Relaxed structures from a DFT study of the etch step (*O)2SiF2 + COF2(g) → (*O)SiF3 + *OCOF (COF2 breaking the Si-O back bond; once the site has reacted with 1 HF) on α-cristobalite SiO2(101) with 4.9 single silanols per nm²

They can include metastable forms, forms that only their symmetry keeps from distorting, and reference structures, such as a clean host or a free molecule. Many lattices were held, and may come from another functional. Learned potentials proposed many of the starting structures, and made any amorphous part.

A slab (1 C, 4 F, 16 H, 64 O and 32 Si atoms), relaxed in r2SCAN+rVV10 with the first 40 atoms held:
117
Lattice="12.8567 0 0 -2.0524 12.6918 0 0 0 22.5" pbc="T T F"
H 7.08 2.814 6
H 3.353 5.987 6
H -0.375 9.16 6
H 8.755 12.333 6
H 1.73 0.184 6.474
H 10.859 3.357 6.474
H 7.132 6.53 6.474
H 3.405 9.703 6.474
O 5.86 1.102 7.332
O 2.133 4.275 7.332
O 11.262 7.448 7.332
O 7.535 10.621 7.332
Si 6.589 2.542 7.355
Si 2.862 5.715 7.355
Si -0.866 8.888 7.355
Si 8.264 12.061 7.355
Si 2.254 0.295 7.843
O 9.267 0.518 7.774
Si 11.383 3.467 7.843
O 5.539 3.691 7.774
Si 7.656 6.64 7.843
O 1.812 6.864 7.774
Si 3.929 9.813 7.843
O 10.941 10.037 7.774
O 0 2.816 7.898
O 9.129 5.989 7.898
O 5.402 9.162 7.898
O 1.675 12.335 7.898
Si 5.232 0.017 8.345
O 2.383 1.84 8.29
Si 1.505 3.19 8.345
O 11.512 5.013 8.29
Si 10.634 6.363 8.345
O 7.785 8.186 8.29
Si 6.907 9.536 8.345
O 4.058 11.358 8.29
O 7.806 2.577 8.414
O 4.078 5.75 8.414
O 0.351 8.923 8.414
O 9.481 12.096 8.414
Si 9.107 1.721 8.849
Si 10.777 11.238 8.849
O 10.408 2.678 8.864
Si 5.374 4.89 8.852
O 6.681 5.84 8.866
Si 1.651 8.066 8.852
O 2.954 9.025 8.87
O -0.77 12.187 8.867
O 5.277 0.635 9.839
O 1.529 3.84 9.819
O 10.67 6.991 9.83
O 6.916 10.154 9.834
O 8.935 1.148 10.348
O 5.142 4.291 10.335
O 10.559 10.666 10.342
O 1.461 7.513 10.357
O 0.108 2.159 11.24
O 9.129 5.407 11.245
Si 4.608 0.427 11.282
Si 0.87 3.589 11.265
Si 10.002 6.773 11.281
O 5.638 8.317 11.259
Si 6.251 9.822 11.268
O 1.856 11.66 11.335
O 3.491 1.566 11.536
O -0.156 4.784 11.606
O 9.027 8.019 11.6
O 5.046 10.879 11.554
H 4.225 10.467 11.848
Si 9.445 1.404 11.859
Si 5.663 4.403 11.863
Si 1.962 7.681 11.888
Si 11.071 10.867 11.862
O 7.147 3.771 11.983
O -0.31 10.214 12.016
O 10.894 0.751 12.122
O 3.434 7.055 12.074
O 9.582 2.979 12.201
O -1.628 12.429 12.245
Si 8.647 4.295 12.317
O 5.775 5.936 12.338
O 2.085 9.249 12.314
Si 12.444 1.116 12.373
O 2.045 3.611 12.379
O 11.159 6.732 12.41
Si 4.993 7.345 12.395
O 7.425 9.982 12.372
Si 1.21 10.608 12.378
O 5.711 0.596 12.45
Si 3.314 2.672 12.716
Si 8.749 9.129 12.747
O 8.39 0.672 12.838
O 4.649 3.576 12.816
Si -0.354 5.896 12.776
O 0.894 6.928 12.832
O 10.03 10.123 12.851
Si 6.941 0.449 13.454
O -0.214 1.785 13.844
O 8.773 4.999 13.775
O 1.34 11.345 13.831
O 5.111 8.036 13.853
O 2.931 1.923 14.113
H 0.701 1.838 14.16
O -0.482 5.196 14.227
H 5.996 8.219 14.193
O 8.405 8.403 14.162
F 4.816 11.777 14.232
H 3.285 1.035 14.251
H 12.148 4.26 14.256
H 8.798 7.537 14.324
H 8.962 4.414 14.521
F 6.753 1.554 14.582
H 1.229 10.808 14.62
O 9.512 2.762 15.371
F 9.219 0.634 15.896
C 9.032 1.921 16.044
F 8.252 2.115 17.076

A slab (1 C, 4 F, 16 H, 64 O and 32 Si atoms), relaxed in r2SCAN+rVV10 with the first 40 atoms held:
117
Lattice="12.8567 0 0 -2.0524 12.6918 0 0 0 22.5" pbc="T T F"
H 7.08 2.814 6
H 3.353 5.987 6
H -0.375 9.16 6
H 8.755 12.333 6
H 1.73 0.184 6.474
H 10.859 3.357 6.474
H 7.132 6.53 6.474
H 3.405 9.703 6.474
O 5.86 1.102 7.332
O 2.133 4.275 7.332
O 11.262 7.448 7.332
O 7.535 10.621 7.332
Si 6.589 2.542 7.355
Si 2.862 5.715 7.355
Si -0.866 8.888 7.355
Si 8.264 12.061 7.355
Si 2.254 0.295 7.843
O 9.267 0.518 7.774
Si 11.383 3.467 7.843
O 5.539 3.691 7.774
Si 7.656 6.64 7.843
O 1.812 6.864 7.774
Si 3.929 9.813 7.843
O 10.941 10.037 7.774
O 0 2.816 7.898
O 9.129 5.989 7.898
O 5.402 9.162 7.898
O 1.675 12.335 7.898
Si 5.232 0.017 8.345
O 2.383 1.84 8.29
Si 1.505 3.19 8.345
O 11.512 5.013 8.29
Si 10.634 6.363 8.345
O 7.785 8.186 8.29
Si 6.907 9.536 8.345
O 4.058 11.358 8.29
O 7.806 2.577 8.414
O 4.078 5.75 8.414
O 0.351 8.923 8.414
O 9.481 12.096 8.414
Si 9.105 1.718 8.849
Si 1.65 8.062 8.848
Si 10.777 11.238 8.848
O 10.409 2.674 8.87
Si 5.374 4.892 8.854
O 6.685 5.836 8.865
O 2.951 9.022 8.867
O -0.771 12.188 8.867
O 1.572 3.953 9.756
O 10.682 6.983 9.835
O 6.899 10.17 9.827
O 5.24 0.598 9.873
O 5.166 4.298 10.347
O 1.45 7.463 10.333
O 10.546 10.665 10.338
O 8.933 1.142 10.359
O 0.463 2.095 11.126
Si 0.992 3.621 11.209
O 5.764 8.216 11.192
Si 4.51 0.366 11.291
O 9.255 5.328 11.278
Si 10.073 6.728 11.305
Si 6.286 9.76 11.263
O 1.728 11.617 11.281
O 3.455 1.562 11.579
O -0.162 4.671 11.608
O 5.058 10.756 11.606
O 9.083 7.946 11.669
O 11.172 0.825 11.795
Si 9.665 1.358 11.774
Si 2.001 7.601 11.848
Si 11.102 10.815 11.848
O 7.227 3.771 11.942
Si 5.735 4.379 11.862
O 3.497 7.019 11.973
O -0.326 10.065 11.972
Si -0.165 1.108 12.248
O -1.48 12.362 12.241
O 9.638 2.89 12.253
O 2.196 3.785 12.275
Si 8.725 4.224 12.336
Si 5.042 7.315 12.336
O 2.076 9.16 12.288
Si 1.187 10.501 12.324
O 5.81 5.894 12.394
O 11.253 6.709 12.41
O 7.464 9.906 12.365
O 5.564 0.45 12.545
H 4.732 10.67 12.51
Si 3.346 2.742 12.699
O 8.877 0.333 12.835
O 4.774 3.486 12.82
Si -0.305 5.807 12.768
O 0.995 6.774 12.807
Si 8.791 9.089 12.778
O 10.042 10.123 12.852
O -0.03 1.849 13.687
O 8.804 4.862 13.829
O 5.107 8.086 13.763
O 1.33 11.22 13.78
Si 5.897 0.218 14.075
C 9.395 0.209 14.051
H 0.873 1.86 14.054
O 2.799 2.163 14.117
H -0.381 4.142 14.243
O -0.553 5.091 14.199
H 5.976 8.218 14.164
O 8.451 8.42 14.22
F 4.257 11.418 14.343
H 9.414 4.447 14.446
H 8.897 7.6 14.456
O 10.14 0.941 14.618
F 7.032 1.185 14.561
H 3.328 1.525 14.612
H 1.292 10.664 14.563
F 6.89 11.777 14.605
F 4.719 0.54 15.082

A slab (1 C, 4 F, 16 H, 64 O and 32 Si atoms), relaxed in r2SCAN+rVV10 with the first 40 atoms held:
117
Lattice="12.8567 0 0 -2.0524 12.6918 0 0 0 22.5" pbc="T T F"
H 7.08 2.814 6
H 3.353 5.987 6
H -0.375 9.16 6
H 8.755 12.333 6
H 1.73 0.184 6.474
H 10.859 3.357 6.474
H 7.132 6.53 6.474
H 3.405 9.703 6.474
O 5.86 1.102 7.332
O 2.133 4.275 7.332
O 11.262 7.448 7.332
O 7.535 10.621 7.332
Si 6.589 2.542 7.355
Si 2.862 5.715 7.355
Si -0.866 8.888 7.355
Si 8.264 12.061 7.355
Si 2.254 0.295 7.843
O 9.267 0.518 7.774
Si 11.383 3.467 7.843
O 5.539 3.691 7.774
Si 7.656 6.64 7.843
O 1.812 6.864 7.774
Si 3.929 9.813 7.843
O 10.941 10.037 7.774
O 0 2.816 7.898
O 9.129 5.989 7.898
O 5.402 9.162 7.898
O 1.675 12.335 7.898
Si 5.232 0.017 8.345
O 2.383 1.84 8.29
Si 1.505 3.19 8.345
O 11.512 5.013 8.29
Si 10.634 6.363 8.345
O 7.785 8.186 8.29
Si 6.907 9.536 8.345
O 4.058 11.358 8.29
O 7.806 2.577 8.414
O 4.078 5.75 8.414
O 0.351 8.923 8.414
O 9.481 12.096 8.414
Si 9.107 1.722 8.848
O 10.409 2.674 8.869
Si 5.374 4.892 8.851
O 6.68 5.842 8.864
Si 1.652 8.067 8.851
O 2.953 9.027 8.862
Si 10.779 11.236 8.85
O -0.773 12.191 8.864
O 5.309 0.618 9.848
O 1.493 3.848 9.818
O 10.662 7.003 9.826
O 6.956 10.155 9.827
O 8.91 1.134 10.349
O 5.144 4.295 10.331
O 10.571 10.653 10.34
O 1.472 7.508 10.351
H 5.242 11.823 10.774
Si 4.576 0.481 11.28
O 0.048 2.235 11.285
Si 0.835 3.654 11.277
O 9.081 5.474 11.252
Si 9.975 6.827 11.273
O 5.527 8.504 11.338
Si 6.259 9.944 11.273
O 1.749 11.759 11.319
O 5.168 11.138 11.45
O 3.521 1.688 11.486
O -0.173 4.864 11.62
O 9.012 8.088 11.573
Si 9.41 1.447 11.863
Si 5.648 4.488 11.859
Si 1.956 7.731 11.883
Si 11.071 10.895 11.861
O 7.122 3.836 12.02
O 9.566 3.03 12.143
O 3.415 7.09 12.115
O -0.314 10.269 12.068
O 10.849 0.784 12.152
O 5.785 6.046 12.239
O -1.658 12.474 12.179
Si 8.631 4.343 12.314
O 2.078 9.301 12.263
O 5.678 0.638 12.448
Si 12.408 1.141 12.373
O 2.02 3.672 12.376
O 11.115 6.782 12.417
Si 4.964 7.43 12.421
O 7.416 10.039 12.399
Si 1.222 10.658 12.383
Si 3.31 2.758 12.696
Si 8.741 9.176 12.747
O 4.617 3.702 12.828
Si -0.375 5.982 12.79
O 0.872 7.008 12.827
O 8.335 0.783 12.86
O 10.017 10.172 12.853
Si 6.888 0.535 13.485
O 8.812 4.998 13.789
O -0.242 1.725 13.881
O 5.112 8.005 13.925
O 1.399 11.347 13.854
O 2.924 1.975 14.072
H 3.323 1.114 14.244
H 0.676 1.881 14.154
H 6.002 8.208 14.24
O 8.406 8.427 14.15
O -0.447 5.346 14.267
H 8.837 7.583 14.325
F 4.798 11.858 14.257
H 9.079 4.399 14.498
H 11.713 4.727 14.511
H 1.786 10.806 14.548
F 6.647 1.643 14.586
F 10.228 1.127 15.355
O 10.51 3.319 15.379
C 10.832 2.228 15.708
F 11.787 1.946 16.549

A slab (1 C, 4 F, 16 H, 64 O and 32 Si atoms), relaxed in r2SCAN+rVV10 with the first 40 atoms held:
117
Lattice="12.8567 0 0 -2.0524 12.6918 0 0 0 22.5" pbc="T T F"
H 7.08 2.814 6
H 3.353 5.987 6
H -0.375 9.16 6
H 8.755 12.333 6
H 1.73 0.184 6.474
H 10.859 3.357 6.474
H 7.132 6.53 6.474
H 3.405 9.703 6.474
O 5.86 1.102 7.332
O 2.133 4.275 7.332
O 11.262 7.448 7.332
O 7.535 10.621 7.332
Si 6.589 2.542 7.355
Si 2.862 5.715 7.355
Si -0.866 8.888 7.355
Si 8.264 12.061 7.355
Si 2.254 0.295 7.843
O 9.267 0.518 7.774
Si 11.383 3.467 7.843
O 5.539 3.691 7.774
Si 7.656 6.64 7.843
O 1.812 6.864 7.774
Si 3.929 9.813 7.843
O 10.941 10.037 7.774
O 0 2.816 7.898
O 9.129 5.989 7.898
O 5.402 9.162 7.898
O 1.675 12.335 7.898
Si 5.232 0.017 8.345
O 2.383 1.84 8.29
Si 1.505 3.19 8.345
O 11.512 5.013 8.29
Si 10.634 6.363 8.345
O 7.785 8.186 8.29
Si 6.907 9.536 8.345
O 4.058 11.358 8.29
O 7.806 2.577 8.414
O 4.078 5.75 8.414
O 0.351 8.923 8.414
O 9.481 12.096 8.414
Si 10.778 11.234 8.847
Si 9.108 1.72 8.852
O 10.409 2.673 8.867
Si 5.38 4.893 8.852
O 6.679 5.85 8.862
Si 1.65 8.066 8.855
O 2.952 9.024 8.863
O -0.774 12.191 8.864
O 5.284 0.623 9.848
O 1.487 3.858 9.816
O 10.648 7.058 9.796
O 6.959 10.156 9.825
O 5.212 4.296 10.343
O 10.561 10.626 10.324
O 8.923 1.127 10.356
O 1.459 7.507 10.359
H 5.376 11.976 10.754
O 9.093 5.514 11.213
Si 9.938 6.895 11.228
Si 4.568 0.515 11.293
O 0.023 2.268 11.288
Si 0.819 3.679 11.273
Si 6.232 10.021 11.264
O 5.425 8.626 11.365
O 5.199 11.269 11.387
O 1.72 11.805 11.369
O 3.541 1.751 11.498
O 8.953 8.134 11.537
O -0.183 4.898 11.614
Si 11.05 10.894 11.842
Si 9.415 1.494 11.87
Si 5.676 4.569 11.875
Si 1.927 7.743 11.895
O 9.584 3.085 12.057
O -0.338 10.268 12.071
O -1.677 12.479 12.107
O 10.845 0.831 12.206
O 7.148 3.962 12.165
O 5.78 6.147 12.173
O 3.385 7.112 12.15
Si 8.692 4.408 12.331
O 11.103 6.896 12.347
O 2.04 9.315 12.258
Si 12.419 1.152 12.371
O 2 3.706 12.379
Si 4.929 7.5 12.428
O 7.386 10.093 12.396
Si 1.191 10.677 12.401
O 5.678 0.673 12.452
Si 3.323 2.835 12.693
Si -0.443 6.035 12.748
Si 8.702 9.211 12.728
O 4.611 3.803 12.824
O 9.991 10.19 12.842
O 8.321 0.891 12.883
O 0.849 7.003 12.853
Si 6.887 0.527 13.486
O 8.974 5.016 13.811
O -0.114 1.682 13.876
O 5.098 8.022 13.946
O 1.367 11.341 13.878
H 0.83 1.756 14.1
O 2.946 2.083 14.09
H 9.903 5.033 14.097
O 8.36 8.449 14.123
O 11.964 5.4 14.167
H 5.988 8.247 14.246
F 4.858 11.8 14.159
H 8.767 7.591 14.29
H 3.535 1.4 14.428
H 1.466 10.749 14.628
F 6.576 1.538 14.659
H -0.354 4.826 14.731
F 10.632 2.844 15.363
C 11.763 2.683 16.009
O -0.231 3.485 16.099
F 11.745 1.517 16.598

A slab (1 C, 4 F, 16 H, 64 O and 32 Si atoms), relaxed in r2SCAN+rVV10 with the first 40 atoms held:
117
Lattice="12.8567 0 0 -2.0524 12.6918 0 0 0 22.5" pbc="T T F"
H 7.08 2.814 6
H 3.353 5.987 6
H -0.375 9.16 6
H 8.755 12.333 6
H 1.73 0.184 6.474
H 10.859 3.357 6.474
H 7.132 6.53 6.474
H 3.405 9.703 6.474
O 5.86 1.102 7.332
O 2.133 4.275 7.332
O 11.262 7.448 7.332
O 7.535 10.621 7.332
Si 6.589 2.542 7.355
Si 2.862 5.715 7.355
Si -0.866 8.888 7.355
Si 8.264 12.061 7.355
Si 2.254 0.295 7.843
O 9.267 0.518 7.774
Si 11.383 3.467 7.843
O 5.539 3.691 7.774
Si 7.656 6.64 7.843
O 1.812 6.864 7.774
Si 3.929 9.813 7.843
O 10.941 10.037 7.774
O 0 2.816 7.898
O 9.129 5.989 7.898
O 5.402 9.162 7.898
O 1.675 12.335 7.898
Si 5.232 0.017 8.345
O 2.383 1.84 8.29
Si 1.505 3.19 8.345
O 11.512 5.013 8.29
Si 10.634 6.363 8.345
O 7.785 8.186 8.29
Si 6.907 9.536 8.345
O 4.058 11.358 8.29
O 7.806 2.577 8.414
O 4.078 5.75 8.414
O 0.351 8.923 8.414
O 9.481 12.096 8.414
Si 9.106 1.722 8.849
Si 1.653 8.067 8.85
O 10.409 2.673 8.869
Si 5.375 4.892 8.851
O 6.68 5.844 8.865
O 2.953 9.027 8.863
Si 10.78 11.236 8.854
O -0.773 12.192 8.864
O 5.305 0.626 9.845
O 1.494 3.832 9.824
O 10.661 7.006 9.824
O 6.952 10.155 9.828
O 5.149 4.299 10.334
O 1.471 7.504 10.349
O 10.584 10.658 10.348
O 8.896 1.146 10.35
H 5.233 11.824 10.777
Si 4.554 0.484 11.267
O 0.03 2.242 11.318
Si 0.832 3.648 11.283
O 9.101 5.454 11.251
Si 9.968 6.824 11.267
O 5.51 8.504 11.328
Si 6.247 9.941 11.269
O 1.732 11.759 11.289
O 5.153 11.132 11.445
O 3.502 1.693 11.478
O -0.159 4.882 11.594
O 8.988 8.073 11.56
Si 9.388 1.442 11.871
Si 5.646 4.494 11.864
Si 1.949 7.746 11.879
Si 11.056 10.905 11.879
O 7.122 3.857 12.038
O 10.824 0.769 12.144
O 3.401 7.097 12.132
O -0.324 10.297 12.12
O 9.548 3.018 12.185
O 5.771 6.054 12.246
O 2.078 9.318 12.234
O -1.688 12.481 12.206
Si 8.636 4.348 12.339
O 5.645 0.633 12.448
Si 12.372 1.147 12.402
O 2.014 3.677 12.385
O 11.116 6.811 12.407
Si 4.952 7.438 12.422
O 7.401 10.028 12.4
Si 1.221 10.674 12.381
Si 3.304 2.757 12.697
Si 8.725 9.158 12.739
O 8.303 0.758 12.847
O 4.61 3.703 12.823
Si -0.382 5.992 12.752
O 0.854 7.036 12.827
O 9.999 10.156 12.849
Si 6.859 0.528 13.479
O 8.803 5.024 13.804
O 12.533 1.721 13.914
O 5.108 8.025 13.921
O 1.422 11.334 13.863
O 2.938 1.974 14.076
O -0.528 5.184 14.144
O 8.403 8.388 14.137
H 3.287 1.085 14.215
H 0.573 1.949 14.197
H 8.715 7.478 14.225
H 6.001 8.226 14.23
F 4.737 11.845 14.247
H 2.184 11.02 14.362
H 9.251 4.496 14.484
F 6.63 1.628 14.587
H -0.685 5.654 14.965
F 9.991 1.359 15.22
O 10.329 3.502 15.668
C 10.598 2.361 15.804
F 11.508 1.891 16.615

A slab (1 C, 4 F, 16 H, 64 O and 32 Si atoms), relaxed in r2SCAN+rVV10 with the first 40 atoms held:
117
Lattice="12.8567 0 0 -2.0524 12.6918 0 0 0 22.5" pbc="T T F"
H 7.08 2.814 6
H 3.353 5.987 6
H -0.375 9.16 6
H 8.755 12.333 6
H 1.73 0.184 6.474
H 10.859 3.357 6.474
H 7.132 6.53 6.474
H 3.405 9.703 6.474
O 5.86 1.102 7.332
O 2.133 4.275 7.332
O 11.262 7.448 7.332
O 7.535 10.621 7.332
Si 6.589 2.542 7.355
Si 2.862 5.715 7.355
Si -0.866 8.888 7.355
Si 8.264 12.061 7.355
Si 2.254 0.295 7.843
O 9.267 0.518 7.774
Si 11.383 3.467 7.843
O 5.539 3.691 7.774
Si 7.656 6.64 7.843
O 1.812 6.864 7.774
Si 3.929 9.813 7.843
O 10.941 10.037 7.774
O 0 2.816 7.898
O 9.129 5.989 7.898
O 5.402 9.162 7.898
O 1.675 12.335 7.898
Si 5.232 0.017 8.345
O 2.383 1.84 8.29
Si 1.505 3.19 8.345
O 11.512 5.013 8.29
Si 10.634 6.363 8.345
O 7.785 8.186 8.29
Si 6.907 9.536 8.345
O 4.058 11.358 8.29
O 7.806 2.577 8.414
O 4.078 5.75 8.414
O 0.351 8.923 8.414
O 9.481 12.096 8.414
Si 9.107 1.717 8.847
Si 10.78 11.239 8.848
O 10.405 2.678 8.862
Si 5.381 4.89 8.857
O 6.68 5.848 8.864
Si 1.65 8.065 8.854
O 2.955 9.025 8.875
O -0.77 12.191 8.866
O 5.264 0.648 9.834
O 1.51 3.853 9.817
O 10.628 7.018 9.818
O 6.913 10.158 9.829
O 8.936 1.106 10.329
O 10.587 10.659 10.341
O 5.211 4.295 10.351
O 1.449 7.502 10.356
O 0.045 2.217 11.243
Si 4.591 0.461 11.28
Si 0.838 3.628 11.263
O 9.132 5.463 11.321
Si 9.962 6.852 11.274
O 5.602 8.368 11.268
Si 6.224 9.87 11.263
O 1.876 11.674 11.338
O 3.465 1.597 11.527
H 4.142 10.573 11.471
O -0.17 4.841 11.611
O 8.985 8.094 11.596
O 5.032 10.936 11.551
Si 9.438 1.401 11.836
Si 5.684 4.446 11.898
Si 1.956 7.682 11.885
Si 11.088 10.911 11.859
O 10.879 0.746 12.139
O 9.604 2.988 12.078
O 7.168 3.847 12.138
O 3.425 7.053 12.072
O -0.294 10.282 12.068
O -1.619 12.482 12.192
O 5.774 5.989 12.341
O 2.091 9.254 12.277
O 5.69 0.665 12.441
Si 12.425 1.145 12.37
O 2.015 3.642 12.376
Si 8.705 4.3 12.37
O 11.158 6.875 12.364
Si 4.973 7.385 12.403
O 7.391 10.056 12.368
Si 1.242 10.624 12.406
Si 3.295 2.711 12.704
Si -0.409 5.975 12.746
Si 8.725 9.221 12.738
O 8.36 0.723 12.825
O 4.626 3.621 12.804
O 0.897 6.929 12.849
O 10.022 10.188 12.839
Si 6.912 0.563 13.465
O -0.2 1.782 13.846
O 8.952 4.804 13.897
O 5.068 8.07 13.865
O 1.389 11.271 13.895
O 2.905 1.982 14.109
H 9.879 4.973 14.136
H 0.716 1.79 14.161
O -0.847 5.321 14.165
H 5.946 8.267 14.215
O 8.368 8.537 14.17
H 3.337 1.15 14.33
F 4.749 11.906 14.274
H 2.101 10.93 14.445
F 6.707 1.703 14.537
H -0.486 4.492 14.497
H 8.964 7.875 14.531
F 9.751 1.857 15.08
C 9.882 2.812 15.975
O 10.809 3.527 16.091
F 8.808 2.811 16.728

A slab (1 C, 4 F, 16 H, 64 O and 32 Si atoms), relaxed in r2SCAN+rVV10 with the first 40 atoms held:
117
Lattice="12.8567 0 0 -2.0524 12.6918 0 0 0 22.5" pbc="T T F"
H 7.08 2.814 6
H 3.353 5.987 6
H -0.375 9.16 6
H 8.755 12.333 6
H 1.73 0.184 6.474
H 10.859 3.357 6.474
H 7.132 6.53 6.474
H 3.405 9.703 6.474
O 5.86 1.102 7.332
O 2.133 4.275 7.332
O 11.262 7.448 7.332
O 7.535 10.621 7.332
Si 6.589 2.542 7.355
Si 2.862 5.715 7.355
Si -0.866 8.888 7.355
Si 8.264 12.061 7.355
Si 2.254 0.295 7.843
O 9.267 0.518 7.774
Si 11.383 3.467 7.843
O 5.539 3.691 7.774
Si 7.656 6.64 7.843
O 1.812 6.864 7.774
Si 3.929 9.813 7.843
O 10.941 10.037 7.774
O 0 2.816 7.898
O 9.129 5.989 7.898
O 5.402 9.162 7.898
O 1.675 12.335 7.898
Si 5.232 0.017 8.345
O 2.383 1.84 8.29
Si 1.505 3.19 8.345
O 11.512 5.013 8.29
Si 10.634 6.363 8.345
O 7.785 8.186 8.29
Si 6.907 9.536 8.345
O 4.058 11.358 8.29
O 7.806 2.577 8.414
O 4.078 5.75 8.414
O 0.351 8.923 8.414
O 9.481 12.096 8.414
Si 9.106 1.719 8.846
Si 10.777 11.237 8.848
O 10.41 2.671 8.871
Si 5.377 4.891 8.857
O 6.682 5.843 8.865
Si 1.65 8.062 8.857
O 2.949 9.025 8.864
O -0.77 12.189 8.868
O 1.561 3.927 9.773
O 10.669 7.021 9.815
O 6.934 10.162 9.827
O 5.21 0.612 9.866
O 1.465 7.464 10.345
O 10.543 10.668 10.335
O 8.919 1.138 10.352
O 5.206 4.285 10.351
O 0.463 2.098 11.202
Si 0.978 3.629 11.234
O 9.262 5.325 11.211
Si 4.587 0.436 11.333
Si 10.023 6.755 11.265
O 5.566 8.451 11.288
Si 6.28 9.903 11.287
O -0.179 4.686 11.614
O 8.994 7.938 11.633
O 5.159 11.016 11.63
O 1.919 11.677 11.56
O 3.551 1.609 11.719
O 11.144 0.826 11.797
Si 9.639 1.37 11.779
Si -1.719 10.798 11.835
H 5.494 11.898 11.836
Si 5.753 4.481 11.869
Si 1.983 7.616 11.877
O -0.253 10.13 11.878
O 3.462 6.998 12.05
O 7.23 3.859 12.055
O 9.642 2.913 12.22
O 5.921 0.748 12.349
Si 12.657 1.083 12.277
O 2.174 3.813 12.304
Si 8.763 4.269 12.339
O 5.853 6.033 12.26
O 2.092 9.166 12.303
O -1.508 12.349 12.258
O 11.202 6.754 12.372
Si 4.99 7.401 12.387
O 7.496 9.991 12.361
Si 1.21 10.506 12.458
Si -0.366 5.85 12.74
Si 3.363 2.842 12.779
O 0.945 6.79 12.812
Si 8.788 9.098 12.754
O 10.113 10.029 12.819
O 8.844 0.434 12.857
O 4.761 3.649 12.857
C 5.794 0.864 13.64
O -0.146 1.777 13.749
O 8.954 4.925 13.814
O 5.093 8.008 13.88
O 1.047 10.982 13.987
F 6.769 1.602 14.148
H 0.723 1.768 14.18
O 2.852 2.29 14.221
H 9.855 4.902 14.169
O -0.752 5.15 14.16
H 5.971 8.208 14.228
O 8.414 8.428 14.187
H -0.373 4.283 14.344
H 1.729 11.565 14.342
O 4.935 0.421 14.356
H 8.795 7.568 14.395
F 8.443 11.817 14.446
Si 7.104 12.624 14.351
H 3.42 1.654 14.674
F 5.91 11.718 14.807
F 9.285 1.148 15.332

A slab (1 C, 4 F, 16 H, 64 O and 32 Si atoms), relaxed in r2SCAN+rVV10 with the first 40 atoms held:
117
Lattice="12.8567 0 0 -2.0524 12.6918 0 0 0 22.5" pbc="T T F"
H 7.08 2.814 6
H 3.353 5.987 6
H -0.375 9.16 6
H 8.755 12.333 6
H 1.73 0.184 6.474
H 10.859 3.357 6.474
H 7.132 6.53 6.474
H 3.405 9.703 6.474
O 5.86 1.102 7.332
O 2.133 4.275 7.332
O 11.262 7.448 7.332
O 7.535 10.621 7.332
Si 6.589 2.542 7.355
Si 2.862 5.715 7.355
Si -0.866 8.888 7.355
Si 8.264 12.061 7.355
Si 2.254 0.295 7.843
O 9.267 0.518 7.774
Si 11.383 3.467 7.843
O 5.539 3.691 7.774
Si 7.656 6.64 7.843
O 1.812 6.864 7.774
Si 3.929 9.813 7.843
O 10.941 10.037 7.774
O 0 2.816 7.898
O 9.129 5.989 7.898
O 5.402 9.162 7.898
O 1.675 12.335 7.898
Si 5.232 0.017 8.345
O 2.383 1.84 8.29
Si 1.505 3.19 8.345
O 11.512 5.013 8.29
Si 10.634 6.363 8.345
O 7.785 8.186 8.29
Si 6.907 9.536 8.345
O 4.058 11.358 8.29
O 7.806 2.577 8.414
O 4.078 5.75 8.414
O 0.351 8.923 8.414
O 9.481 12.096 8.414
Si 9.099 1.717 8.842
Si 5.381 4.894 8.848
Si 10.774 11.236 8.848
O 10.409 2.665 8.871
O 6.682 5.849 8.863
Si 1.651 8.062 8.857
O 2.95 9.025 8.864
O -0.772 12.189 8.869
O 1.574 3.867 9.808
O 10.679 7.038 9.808
O 6.945 10.178 9.82
O 5.228 0.598 9.869
O 8.858 1.132 10.34
O 5.236 4.282 10.335
O 1.479 7.461 10.346
O 10.528 10.661 10.331
O 9.32 5.319 11.202
Si 4.577 0.442 11.329
O 0.413 2.12 11.314
Si 1.012 3.616 11.293
Si 10.048 6.763 11.262
O 5.559 8.501 11.291
Si 6.29 9.94 11.281
O 11.115 0.736 11.637
O 3.558 1.655 11.641
O -0.11 4.722 11.643
O 8.991 7.92 11.641
O 5.175 11.06 11.616
O 1.863 11.703 11.551
Si 9.638 1.351 11.734
H 5.49 11.966 11.715
Si 5.812 4.517 11.834
O -0.259 10.109 11.842
Si -1.724 10.773 11.827
Si 2.014 7.642 11.871
O 7.28 3.874 12.033
O 3.489 7.01 12.044
O 9.701 2.898 12.162
O 5.92 6.079 12.187
Si 12.575 1.029 12.269
Si 8.821 4.252 12.317
O 2.119 9.198 12.269
O -1.544 12.321 12.28
O 5.852 0.748 12.389
O 2.195 3.757 12.389
O 11.235 6.781 12.362
Si 5.02 7.416 12.371
O 7.512 10.01 12.353
Si 1.191 10.509 12.444
Si -0.327 5.895 12.748
Si 8.784 9.09 12.749
Si 3.469 2.834 12.763
O 4.798 3.744 12.828
O 0.98 6.838 12.831
O 10.124 9.996 12.822
O 8.857 0.477 12.875
C 5.855 0.562 13.687
O 12.496 1.684 13.759
O 9.022 4.876 13.803
O 5.13 7.977 13.881
O 0.975 10.95 13.974
H 9.93 4.877 14.141
O 3.292 2.092 14.193
O -0.728 5.215 14.177
H 6.006 8.204 14.218
O 8.385 8.441 14.186
F 6.643 1.483 14.258
O 3.259 12.428 14.349
Si 7.189 12.648 14.343
H -0.272 4.402 14.42
H 8.811 7.617 14.442
H 1.707 11.442 14.373
F 8.63 12.014 14.379
H 12.55 1.072 14.499
F 6.147 11.582 14.806
H 3.633 2.528 14.978
F 9.27 1.139 15.372
